Relaxed structures: Fm-3m ScN(100) on Pn-3m SiC2N4(100)

4 cells of ScN(100) on 1 of SiC2N4(100), with [01-1] along [010]; the film is strained by +4.2% and +4.2% in the plane and −1.6% along its normal. The learned potential PET-MAD placed the film on the substrate, for up to three pairs of terminations. DFT then relaxed up to 6 Å on each side of the interface, with the rest of the substrate held and the rest of the film rigid, and the same atoms of each slab alone.

The strained slab of Fm-3m ScN(100) alone (40 N and 40 Sc atoms), relaxed in r2SCAN+rVV10:
80
Lattice="6.6394 0 0 0 6.6394 0 0 0 33.6" pbc="T T F"
Sc 2.897 0.466 6.944
Sc 6.217 0.466 6.944
N 1.236 2.126 6.933
N 4.556 2.126 6.933
Sc 2.897 3.785 6.944
Sc 6.217 3.785 6.944
N 1.236 5.446 6.933
N 4.556 5.446 6.933
N 2.897 0.466 9.059
N 6.216 0.466 9.059
Sc 1.237 2.125 9.065
Sc 4.557 2.125 9.065
N 2.897 3.786 9.059
N 6.216 3.786 9.059
Sc 1.237 5.445 9.065
Sc 4.557 5.445 9.065
Sc 2.897 0.466 11.269
Sc 6.217 0.466 11.269
N 1.237 2.127 11.274
N 4.557 2.127 11.274
Sc 2.897 3.785 11.269
Sc 6.217 3.785 11.269
N 1.237 5.446 11.274
N 4.557 5.446 11.274
N 2.897 0.466 13.461
N 6.217 0.466 13.461
Sc 1.237 2.126 13.461
Sc 4.557 2.126 13.461
N 2.897 3.786 13.461
N 6.217 3.786 13.461
Sc 1.237 5.446 13.461
Sc 4.557 5.446 13.461
Sc 2.897 0.466 15.676
Sc 6.217 0.466 15.676
N 1.237 2.126 15.676
N 4.557 2.126 15.676
Sc 2.897 3.786 15.676
Sc 6.217 3.786 15.676
N 1.237 5.446 15.676
N 4.557 5.446 15.676
N 2.897 0.466 17.891
N 6.217 0.466 17.891
Sc 1.237 2.126 17.891
Sc 4.557 2.126 17.891
N 2.897 3.786 17.891
N 6.217 3.786 17.891
Sc 1.237 5.446 17.891
Sc 4.557 5.446 17.891
Sc 2.897 0.466 20.106
Sc 6.217 0.466 20.106
N 1.237 2.126 20.106
N 4.557 2.126 20.106
Sc 2.897 3.786 20.106
Sc 6.217 3.786 20.106
N 1.237 5.446 20.106
N 4.557 5.446 20.106
N 2.897 0.466 22.321
N 6.217 0.466 22.321
Sc 1.237 2.126 22.321
Sc 4.557 2.126 22.321
N 2.897 3.786 22.321
N 6.217 3.786 22.321
Sc 1.237 5.446 22.321
Sc 4.557 5.446 22.321
Sc 2.901 0.467 24.513
Sc 6.221 0.467 24.513
N 1.234 2.124 24.526
N 4.554 2.124 24.526
Sc 2.901 3.787 24.513
Sc 6.221 3.787 24.513
N 1.234 5.444 24.526
N 4.554 5.444 24.526
Sc 1.237 2.125 26.63
Sc 4.557 2.125 26.63
Sc 1.237 5.445 26.63
Sc 4.557 5.445 26.63
N 2.896 0.463 26.663
N 6.216 0.463 26.663
N 2.896 3.783 26.663
N 6.216 3.783 26.663
